Relaxed structures from a DFT study of the aqueous cleavage of the Al-O bond of Al(OH)F(H2O)-OAl(OH)2(H2O) (a cluster model of Al2O3) by H3PO4; 3 further explicit waters

They can include metastable forms and fragments. Learned potentials proposed many of the starting structures.

The reactants' complex (2 Al, 1 F, 16 H, 13 O and 1 P atoms, singlet), relaxed in B3LYP-D4 in a continuum of water:
33
pbc="F F F"
O -0.226 -3.465 -0.599
Al -0.591 -1.94 0.123
O 0.901 -1.303 0.962
O -1.908 -1.76 1.261
O -0.982 -0.788 -1.204
Al 0.111 0.149 -2.272
O 1.586 -0.682 -2.644
O 0.563 1.612 -1.298
F -0.795 0.673 -3.601
O -3.511 2.799 0.912
P -2.493 1.607 0.601
O -2.638 0.662 1.867
O -1.122 2.25 0.573
O -2.885 0.851 -0.644
O 2.732 1.573 0.102
O 0.799 1.062 2.05
O 3.049 -1.13 -0.485
H 0.128 -4.18 -0.054
H 1.779 -1.311 0.456
H -1.997 -2.389 1.99
H 0.044 1.543 1.617
H 1.587 -1.363 -3.331
H 1.465 1.615 -0.812
H 2.602 -1.058 -1.376
H -4.445 2.529 0.948
H -2.37 -0.302 1.678
H -1.815 -0.222 -1.013
H 2.251 1.494 0.954
H 3.075 0.666 -0.059
H 0.672 1.145 3.007
H -0.122 1.91 -0.605
H 0.841 -0.412 1.441
H 3.714 -1.832 -0.547

The products' complex (2 Al, 1 F, 16 H, 13 O and 1 P atoms, singlet), relaxed in B3LYP-D4 in a continuum of water:
33
pbc="F F F"
O -0.754 -3.687 -0.494
Al -0.019 -2.122 -0.691
O 1.173 -1.959 -1.969
O 0.836 -1.929 0.92
O -1.121 -0.762 -0.9
Al 1.554 1.696 0.563
O -0.168 2.015 1.039
O 2.107 0.234 1.338
F 2.429 3.07 1.031
O -0.568 1.225 -2.33
P 0.979 1.461 -2.558
O 1.209 2.682 -3.369
O 1.543 0.187 -3.292
O 1.647 1.48 -1.162
O -0.791 -2.08 3.034
O -1.809 0.109 1.7
O -1.657 3.201 -0.704
H -1.364 -4.002 -1.174
H 1.772 -2.69 -2.171
H -0.755 1.257 1.362
H 1.374 -1.067 1.087
H -0.745 2.564 0.401
H 0.275 -2.068 1.733
H 2.429 0.273 2.249
H -0.805 0.389 -1.737
H -1.382 2.611 -1.442
H -1.526 -0.434 -0.072
H -1.362 -2.863 3.092
H -0.395 -1.98 3.915
H -1.51 -0.637 2.271
H 1.419 -0.695 -2.776
H -2.644 0.427 2.076
H -1.374 4.091 -0.966

An intermediate (2 Al, 1 F, 16 H, 13 O and 1 P atoms, singlet), relaxed in B3LYP-D4 in a continuum of water:
33
pbc="F F F"
O 1.443 1.674 2.637
Al 1.739 -0.016 2.212
O 0.169 -0.822 2.446
O 3.117 -0.761 2.967
O 2.03 -0.222 0.442
Al 1.099 0.214 -1.146
O 0.258 0.785 -2.806
O 0.273 -1.42 -1.251
F 2.602 0.337 -1.979
O -0.753 2.63 1.694
P -1.178 1.727 0.473
O -1.709 0.352 1.053
O -2.267 2.376 -0.31
O 0.114 1.436 -0.307
O -2.078 -1.558 -2.388
O -2.36 1.154 -2.701
O 0.102 -2.968 0.828
H 2.18 2.297 2.563
H -0.142 -0.929 3.357
H -0.731 0.948 -2.841
H 3.272 -0.614 3.909
H 0.516 0.353 -3.634
H -0.628 -1.489 -1.707
H 0.258 -2.044 -0.453
H 2.896 -0.606 0.237
H 0.893 -3.508 0.979
H -2.443 1.676 -1.858
H -2.728 -1.938 -1.778
H -2.344 -0.615 -2.503
H 0.124 -2.264 1.529
H -2.831 1.645 -3.391
H -1.024 -0.15 1.608
H 0.13 2.318 2.118

A reactant or product on its own (1 Al, 1 F, 5 H, 6 O and 1 P atoms, singlet), relaxed in B3LYP-D4 in a continuum of water:
14
pbc="F F F"
O -0.447 -0.156 1.819
P -0.659 -1.06 0.654
O -2.174 -1.415 0.355
O 0.089 -2.426 0.939
O -0.167 -0.484 -0.682
Al 0.494 1.087 -1.171
O 1.964 1.043 -2.057
O 0.698 1.809 0.525
F -0.662 2.005 -1.991
H -2.663 -1.813 1.097
H -0.014 -3.115 0.258
H 2.712 0.538 -1.709
H 0.274 1.237 1.239
H 0.555 2.751 0.723
